Relaxed surfaces of NiTe4Pd6Bi4 (P3m1)

Miller indices refer to the conventional cell with roughly a = 4.2 Å, c = 22.3 Å. A slab's termination, or an adsorbate's site, needn't be the most stable one. Unless it was free, the lattice is the bulk crystal's, which may come from another functional.

A (0001) slab (8 Bi, 2 Ni, 12 Pd and 8 Te atoms), relaxed in RPBE with the first 24 atoms held:
30
Lattice="4.1843 0 0 -2.0921 3.6237 0 0 0 56.7032" pbc="T T F"
Pd 0 0 11.478
Bi 0 2.416 12.973
Pd 0 0 14.453
Te 2.092 1.208 15.867
Pd 0 0 17.31
Bi 0 2.416 18.805
Pd 0 0 20.282
Bi 2.092 1.208 21.766
Pd 0 0 23.274
Te 0 2.416 24.7
Ni 0 0 25.997
Te 2.092 1.208 27.155
Te 0 2.416 29.548
Pd 0 0 30.81
Bi 2.092 1.208 32.281
Pd 0 0 33.796
Bi 0 2.416 35.292
Pd 0 0 36.771
Te 2.092 1.208 38.185
Pd 0 0 39.629
Bi 0 2.416 41.123
Pd 0 0 42.601
Bi 2.092 1.208 44.085
Pd 0 0 45.592
Te 0 2.416 7.151
Pd 0 0 8.378
Bi 2.092 1.208 9.88
Te 0 2.416 47.074
Ni 0 0 48.391
Te 2.092 1.208 49.534

A (0001) slab with O added as an adsorbate (24 Bi, 6 Ni, 1 O, 36 Pd and 24 Te atoms), relaxed in RPBE with the first 81 atoms held:
91
Lattice="0 7.2474 0 -6.2764 3.6237 0 0 0 56.7032" pbc="T T F"
Te -4.184 2.416 5.901
Te 0 2.416 5.901
Te -2.092 6.039 5.901
Pd 0 0 7.128
Pd -2.092 3.624 7.128
Pd -4.184 7.247 7.128
Bi -2.092 1.208 8.63
Bi -4.184 4.832 8.63
Bi 0 4.832 8.63
Pd 0 0 10.228
Pd -2.092 3.624 10.228
Pd -4.184 7.247 10.228
Bi -4.184 2.416 11.723
Bi 0 2.416 11.723
Bi -2.092 6.039 11.723
Pd 0 0 13.203
Pd -2.092 3.624 13.203
Pd -4.184 7.247 13.203
Te -2.092 1.208 14.617
Te -4.184 4.832 14.617
Te 0 4.832 14.617
Pd 0 0 16.06
Pd -2.092 3.624 16.06
Pd -4.184 7.247 16.06
Bi -4.184 2.416 17.555
Bi 0 2.416 17.555
Bi -2.092 6.039 17.555
Pd 0 0 19.032
Pd -2.092 3.624 19.032
Pd -4.184 7.247 19.032
Bi -2.092 1.208 20.516
Bi -4.184 4.832 20.516
Bi 0 4.832 20.516
Pd 0 0 22.024
Pd -2.092 3.624 22.024
Pd -4.184 7.247 22.024
Te -4.184 2.416 23.45
Te 0 2.416 23.45
Te -2.092 6.039 23.45
Ni 0 0 24.747
Ni -2.092 3.624 24.747
Ni -4.184 7.247 24.747
Te -2.092 1.208 25.905
Te -4.184 4.832 25.905
Te 0 4.832 25.905
Te -4.184 2.416 28.298
Te 0 2.416 28.298
Te -2.092 6.039 28.298
Pd 0 0 29.56
Pd -2.092 3.624 29.56
Pd -4.184 7.247 29.56
Bi -2.092 1.208 31.031
Bi -4.184 4.832 31.031
Bi 0 4.832 31.031
Pd 0 0 32.546
Pd -2.092 3.624 32.546
Pd -4.184 7.247 32.546
Bi -4.184 2.416 34.042
Bi 0 2.416 34.042
Bi -2.092 6.039 34.042
Pd 0 0 35.521
Pd -2.092 3.624 35.521
Pd -4.184 7.247 35.521
Te -2.092 1.208 36.935
Te -4.184 4.832 36.935
Te 0 4.832 36.935
Pd 0 0 38.379
Pd -2.092 3.624 38.379
Pd -4.184 7.247 38.379
Bi -4.184 2.416 39.873
Bi 0 2.416 39.873
Bi -2.092 6.039 39.873
Pd 0 0 41.351
Pd -2.092 3.624 41.351
Pd -4.184 7.247 41.351
Bi -2.092 1.208 42.835
Bi -4.184 4.832 42.835
Bi 0 4.832 42.835
Pd 0 0 44.342
Pd -2.092 3.624 44.342
Pd -4.184 7.247 44.342
Te -4.179 2.413 45.729
Te -6.268 6.016 45.803
Te -2.068 6.044 45.803
Ni -2.012 3.572 47.127
Ni -4.099 7.204 47.127
Ni -6.006 3.467 47.231
Te -4.002 4.816 48.285
Te -6.172 8.306 48.285
Te -2.504 1.445 48.55
O -0.829 0.479 48.68

A (0001) slab with O added as an adsorbate (24 Bi, 6 Ni, 1 O, 36 Pd and 24 Te atoms), relaxed in RPBE with the first 81 atoms held:
91
Lattice="0 7.2474 0 -6.2764 3.6237 0 0 0 56.7032" pbc="T T F"
Te -4.184 2.416 5.901
Te 0 2.416 5.901
Te -2.092 6.039 5.901
Pd 0 0 7.128
Pd -2.092 3.624 7.128
Pd -4.184 7.247 7.128
Bi -2.092 1.208 8.63
Bi -4.184 4.832 8.63
Bi 0 4.832 8.63
Pd 0 0 10.228
Pd -2.092 3.624 10.228
Pd -4.184 7.247 10.228
Bi -4.184 2.416 11.723
Bi 0 2.416 11.723
Bi -2.092 6.039 11.723
Pd 0 0 13.203
Pd -2.092 3.624 13.203
Pd -4.184 7.247 13.203
Te -2.092 1.208 14.617
Te -4.184 4.832 14.617
Te 0 4.832 14.617
Pd 0 0 16.06
Pd -2.092 3.624 16.06
Pd -4.184 7.247 16.06
Bi -4.184 2.416 17.555
Bi 0 2.416 17.555
Bi -2.092 6.039 17.555
Pd 0 0 19.032
Pd -2.092 3.624 19.032
Pd -4.184 7.247 19.032
Bi -2.092 1.208 20.516
Bi -4.184 4.832 20.516
Bi 0 4.832 20.516
Pd 0 0 22.024
Pd -2.092 3.624 22.024
Pd -4.184 7.247 22.024
Te -4.184 2.416 23.45
Te 0 2.416 23.45
Te -2.092 6.039 23.45
Ni 0 0 24.747
Ni -2.092 3.624 24.747
Ni -4.184 7.247 24.747
Te -2.092 1.208 25.905
Te -4.184 4.832 25.905
Te 0 4.832 25.905
Te -4.184 2.416 28.298
Te 0 2.416 28.298
Te -2.092 6.039 28.298
Pd 0 0 29.56
Pd -2.092 3.624 29.56
Pd -4.184 7.247 29.56
Bi -2.092 1.208 31.031
Bi -4.184 4.832 31.031
Bi 0 4.832 31.031
Pd 0 0 32.546
Pd -2.092 3.624 32.546
Pd -4.184 7.247 32.546
Bi -4.184 2.416 34.042
Bi 0 2.416 34.042
Bi -2.092 6.039 34.042
Pd 0 0 35.521
Pd -2.092 3.624 35.521
Pd -4.184 7.247 35.521
Te -2.092 1.208 36.935
Te -4.184 4.832 36.935
Te 0 4.832 36.935
Pd 0 0 38.379
Pd -2.092 3.624 38.379
Pd -4.184 7.247 38.379
Bi -4.184 2.416 39.873
Bi 0 2.416 39.873
Bi -2.092 6.039 39.873
Pd 0 0 41.351
Pd -2.092 3.624 41.351
Pd -4.184 7.247 41.351
Bi -2.092 1.208 42.835
Bi -4.184 4.832 42.835
Bi 0 4.832 42.835
Pd 0 0 44.342
Pd -2.092 3.624 44.342
Pd -4.184 7.247 44.342
Te -6.259 6.05 45.617
Te -4.228 2.494 46.055
Te -2.046 5.963 46.055
Ni -0.087 0.213 47.113
Ni -1.951 3.442 47.113
Ni -4.24 7.215 47.137
Te -2.17 8.41 48.313
Te -0.036 4.29 48.557
Te -4.671 5.071 48.557
O -5.917 6.247 49.702

A (0001) slab with O added as an adsorbate (24 Bi, 6 Ni, 1 O, 36 Pd and 24 Te atoms), relaxed in RPBE with the first 81 atoms held:
91
Lattice="0 7.2474 0 -6.2764 3.6237 0 0 0 56.7032" pbc="T T F"
Te -4.184 2.416 5.901
Te 0 2.416 5.901
Te -2.092 6.039 5.901
Pd 0 0 7.128
Pd -2.092 3.624 7.128
Pd -4.184 7.247 7.128
Bi -2.092 1.208 8.63
Bi -4.184 4.832 8.63
Bi 0 4.832 8.63
Pd 0 0 10.228
Pd -2.092 3.624 10.228
Pd -4.184 7.247 10.228
Bi -4.184 2.416 11.723
Bi 0 2.416 11.723
Bi -2.092 6.039 11.723
Pd 0 0 13.203
Pd -2.092 3.624 13.203
Pd -4.184 7.247 13.203
Te -2.092 1.208 14.617
Te -4.184 4.832 14.617
Te 0 4.832 14.617
Pd 0 0 16.06
Pd -2.092 3.624 16.06
Pd -4.184 7.247 16.06
Bi -4.184 2.416 17.555
Bi 0 2.416 17.555
Bi -2.092 6.039 17.555
Pd 0 0 19.032
Pd -2.092 3.624 19.032
Pd -4.184 7.247 19.032
Bi -2.092 1.208 20.516
Bi -4.184 4.832 20.516
Bi 0 4.832 20.516
Pd 0 0 22.024
Pd -2.092 3.624 22.024
Pd -4.184 7.247 22.024
Te -4.184 2.416 23.45
Te 0 2.416 23.45
Te -2.092 6.039 23.45
Ni 0 0 24.747
Ni -2.092 3.624 24.747
Ni -4.184 7.247 24.747
Te -2.092 1.208 25.905
Te -4.184 4.832 25.905
Te 0 4.832 25.905
Te -4.184 2.416 28.298
Te 0 2.416 28.298
Te -2.092 6.039 28.298
Pd 0 0 29.56
Pd -2.092 3.624 29.56
Pd -4.184 7.247 29.56
Bi -2.092 1.208 31.031
Bi -4.184 4.832 31.031
Bi 0 4.832 31.031
Pd 0 0 32.546
Pd -2.092 3.624 32.546
Pd -4.184 7.247 32.546
Bi -4.184 2.416 34.042
Bi 0 2.416 34.042
Bi -2.092 6.039 34.042
Pd 0 0 35.521
Pd -2.092 3.624 35.521
Pd -4.184 7.247 35.521
Te -2.092 1.208 36.935
Te -4.184 4.832 36.935
Te 0 4.832 36.935
Pd 0 0 38.379
Pd -2.092 3.624 38.379
Pd -4.184 7.247 38.379
Bi -4.184 2.416 39.873
Bi 0 2.416 39.873
Bi -2.092 6.039 39.873
Pd 0 0 41.351
Pd -2.092 3.624 41.351
Pd -4.184 7.247 41.351
Bi -2.092 1.208 42.835
Bi -4.184 4.832 42.835
Bi 0 4.832 42.835
Pd 0 0 44.342
Pd -2.092 3.624 44.342
Pd -4.184 7.247 44.342
Te -6.242 6.02 45.705
Te -4.192 2.485 45.988
Te -2.156 6.012 45.988
Ni -1.93 3.53 47.05
Ni -4.258 7.296 47.161
Ni -0.079 7.287 47.161
Te -2.109 1.283 48.315
Te -0.074 4.809 48.315
Te -4.799 5.186 48.636
O -6.167 5.976 49.704

A (0001) slab (24 Bi, 6 Ni, 36 Pd and 24 Te atoms), relaxed in RPBE with the first 81 atoms held:
90
Lattice="0 7.2474 0 -6.2764 3.6237 0 0 0 56.7032" pbc="T T F"
Te -4.184 2.416 5.901
Te 0 2.416 5.901
Te -2.092 6.039 5.901
Pd 0 0 7.128
Pd -2.092 3.624 7.128
Pd -4.184 7.247 7.128
Bi -2.092 1.208 8.63
Bi -4.184 4.832 8.63
Bi 0 4.832 8.63
Pd 0 0 10.228
Pd -2.092 3.624 10.228
Pd -4.184 7.247 10.228
Bi -4.184 2.416 11.723
Bi 0 2.416 11.723
Bi -2.092 6.039 11.723
Pd 0 0 13.203
Pd -2.092 3.624 13.203
Pd -4.184 7.247 13.203
Te -2.092 1.208 14.617
Te -4.184 4.832 14.617
Te 0 4.832 14.617
Pd 0 0 16.06
Pd -2.092 3.624 16.06
Pd -4.184 7.247 16.06
Bi -4.184 2.416 17.555
Bi 0 2.416 17.555
Bi -2.092 6.039 17.555
Pd 0 0 19.032
Pd -2.092 3.624 19.032
Pd -4.184 7.247 19.032
Bi -2.092 1.208 20.516
Bi -4.184 4.832 20.516
Bi 0 4.832 20.516
Pd 0 0 22.024
Pd -2.092 3.624 22.024
Pd -4.184 7.247 22.024
Te -4.184 2.416 23.45
Te 0 2.416 23.45
Te -2.092 6.039 23.45
Ni 0 0 24.747
Ni -2.092 3.624 24.747
Ni -4.184 7.247 24.747
Te -2.092 1.208 25.905
Te -4.184 4.832 25.905
Te 0 4.832 25.905
Te -4.184 2.416 28.298
Te 0 2.416 28.298
Te -2.092 6.039 28.298
Pd 0 0 29.56
Pd -2.092 3.624 29.56
Pd -4.184 7.247 29.56
Bi -2.092 1.208 31.031
Bi -4.184 4.832 31.031
Bi 0 4.832 31.031
Pd 0 0 32.546
Pd -2.092 3.624 32.546
Pd -4.184 7.247 32.546
Bi -4.184 2.416 34.042
Bi 0 2.416 34.042
Bi -2.092 6.039 34.042
Pd 0 0 35.521
Pd -2.092 3.624 35.521
Pd -4.184 7.247 35.521
Te -2.092 1.208 36.935
Te -4.184 4.832 36.935
Te 0 4.832 36.935
Pd 0 0 38.379
Pd -2.092 3.624 38.379
Pd -4.184 7.247 38.379
Bi -4.184 2.416 39.873
Bi 0 2.416 39.873
Bi -2.092 6.039 39.873
Pd 0 0 41.351
Pd -2.092 3.624 41.351
Pd -4.184 7.247 41.351
Bi -2.092 1.208 42.835
Bi -4.184 4.832 42.835
Bi 0 4.832 42.835
Pd 0 0 44.342
Pd -2.092 3.624 44.342
Pd -4.184 7.247 44.342
Te -4.18 2.413 45.812
Te -6.271 6.037 45.815
Te -2.087 6.036 45.815
Ni -6.266 3.618 47.142
Ni -2.081 3.618 47.141
Ni -4.174 7.24 47.141
Te -2.082 1.202 48.283
Te -4.174 4.824 48.286
Te -6.265 8.45 48.286

A (0001) slab with OH added as an adsorbate (24 Bi, 1 H, 6 Ni, 1 O, 36 Pd and 24 Te atoms), relaxed in RPBE with the first 81 atoms held:
92
Lattice="0 7.2474 0 -6.2764 3.6237 0 0 0 56.7032" pbc="T T F"
Te -4.184 2.416 5.901
Te 0 2.416 5.901
Te -2.092 6.039 5.901
Pd 0 0 7.128
Pd -2.092 3.624 7.128
Pd -4.184 7.247 7.128
Bi -2.092 1.208 8.63
Bi -4.184 4.832 8.63
Bi 0 4.832 8.63
Pd 0 0 10.228
Pd -2.092 3.624 10.228
Pd -4.184 7.247 10.228
Bi -4.184 2.416 11.723
Bi 0 2.416 11.723
Bi -2.092 6.039 11.723
Pd 0 0 13.203
Pd -2.092 3.624 13.203
Pd -4.184 7.247 13.203
Te -2.092 1.208 14.617
Te -4.184 4.832 14.617
Te 0 4.832 14.617
Pd 0 0 16.06
Pd -2.092 3.624 16.06
Pd -4.184 7.247 16.06
Bi -4.184 2.416 17.555
Bi 0 2.416 17.555
Bi -2.092 6.039 17.555
Pd 0 0 19.032
Pd -2.092 3.624 19.032
Pd -4.184 7.247 19.032
Bi -2.092 1.208 20.516
Bi -4.184 4.832 20.516
Bi 0 4.832 20.516
Pd 0 0 22.024
Pd -2.092 3.624 22.024
Pd -4.184 7.247 22.024
Te -4.184 2.416 23.45
Te 0 2.416 23.45
Te -2.092 6.039 23.45
Ni 0 0 24.747
Ni -2.092 3.624 24.747
Ni -4.184 7.247 24.747
Te -2.092 1.208 25.905
Te -4.184 4.832 25.905
Te 0 4.832 25.905
Te -4.184 2.416 28.298
Te 0 2.416 28.298
Te -2.092 6.039 28.298
Pd 0 0 29.56
Pd -2.092 3.624 29.56
Pd -4.184 7.247 29.56
Bi -2.092 1.208 31.031
Bi -4.184 4.832 31.031
Bi 0 4.832 31.031
Pd 0 0 32.546
Pd -2.092 3.624 32.546
Pd -4.184 7.247 32.546
Bi -4.184 2.416 34.042
Bi 0 2.416 34.042
Bi -2.092 6.039 34.042
Pd 0 0 35.521
Pd -2.092 3.624 35.521
Pd -4.184 7.247 35.521
Te -2.092 1.208 36.935
Te -4.184 4.832 36.935
Te 0 4.832 36.935
Pd 0 0 38.379
Pd -2.092 3.624 38.379
Pd -4.184 7.247 38.379
Bi -4.184 2.416 39.873
Bi 0 2.416 39.873
Bi -2.092 6.039 39.873
Pd 0 0 41.351
Pd -2.092 3.624 41.351
Pd -4.184 7.247 41.351
Bi -2.092 1.208 42.835
Bi -4.184 4.832 42.835
Bi 0 4.832 42.835
Pd 0 0 44.342
Pd -2.092 3.624 44.342
Pd -4.184 7.247 44.342
Te -4.184 2.423 45.802
Te -6.271 6.038 45.796
Te -2.101 6.035 45.807
Ni -2.07 3.61 47.174
Ni -0.034 7.241 47.181
Ni -4.198 7.28 47.179
Te -4.208 4.841 48.286
Te -0.014 4.837 48.301
Te -2.103 8.46 48.302
O -4.38 4.808 50.33
H -3.792 5.501 50.685

A (0001) slab with OH added as an adsorbate (24 Bi, 1 H, 6 Ni, 1 O, 36 Pd and 24 Te atoms), relaxed in RPBE with the first 81 atoms held:
92
Lattice="0 7.2474 0 -6.2764 3.6237 0 0 0 56.7032" pbc="T T F"
Te -4.184 2.416 5.901
Te 0 2.416 5.901
Te -2.092 6.039 5.901
Pd 0 0 7.128
Pd -2.092 3.624 7.128
Pd -4.184 7.247 7.128
Bi -2.092 1.208 8.63
Bi -4.184 4.832 8.63
Bi 0 4.832 8.63
Pd 0 0 10.228
Pd -2.092 3.624 10.228
Pd -4.184 7.247 10.228
Bi -4.184 2.416 11.723
Bi 0 2.416 11.723
Bi -2.092 6.039 11.723
Pd 0 0 13.203
Pd -2.092 3.624 13.203
Pd -4.184 7.247 13.203
Te -2.092 1.208 14.617
Te -4.184 4.832 14.617
Te 0 4.832 14.617
Pd 0 0 16.06
Pd -2.092 3.624 16.06
Pd -4.184 7.247 16.06
Bi -4.184 2.416 17.555
Bi 0 2.416 17.555
Bi -2.092 6.039 17.555
Pd 0 0 19.032
Pd -2.092 3.624 19.032
Pd -4.184 7.247 19.032
Bi -2.092 1.208 20.516
Bi -4.184 4.832 20.516
Bi 0 4.832 20.516
Pd 0 0 22.024
Pd -2.092 3.624 22.024
Pd -4.184 7.247 22.024
Te -4.184 2.416 23.45
Te 0 2.416 23.45
Te -2.092 6.039 23.45
Ni 0 0 24.747
Ni -2.092 3.624 24.747
Ni -4.184 7.247 24.747
Te -2.092 1.208 25.905
Te -4.184 4.832 25.905
Te 0 4.832 25.905
Te -4.184 2.416 28.298
Te 0 2.416 28.298
Te -2.092 6.039 28.298
Pd 0 0 29.56
Pd -2.092 3.624 29.56
Pd -4.184 7.247 29.56
Bi -2.092 1.208 31.031
Bi -4.184 4.832 31.031
Bi 0 4.832 31.031
Pd 0 0 32.546
Pd -2.092 3.624 32.546
Pd -4.184 7.247 32.546
Bi -4.184 2.416 34.042
Bi 0 2.416 34.042
Bi -2.092 6.039 34.042
Pd 0 0 35.521
Pd -2.092 3.624 35.521
Pd -4.184 7.247 35.521
Te -2.092 1.208 36.935
Te -4.184 4.832 36.935
Te 0 4.832 36.935
Pd 0 0 38.379
Pd -2.092 3.624 38.379
Pd -4.184 7.247 38.379
Bi -4.184 2.416 39.873
Bi 0 2.416 39.873
Bi -2.092 6.039 39.873
Pd 0 0 41.351
Pd -2.092 3.624 41.351
Pd -4.184 7.247 41.351
Bi -2.092 1.208 42.835
Bi -4.184 4.832 42.835
Bi 0 4.832 42.835
Pd 0 0 44.342
Pd -2.092 3.624 44.342
Pd -4.184 7.247 44.342
Te -0.009 2.388 45.657
Te -4.154 2.522 45.739
Te -2.111 6.155 45.751
Ni -2.27 3.967 47.108
Ni -3.94 7.606 47.12
Ni -0.03 1.636 48.254
Te -6.238 7.843 48.408
Te -2.531 1.945 48.634
Te -3.778 5.509 48.578
O 0 7.075 48.816
H -0.827 6.915 49.302
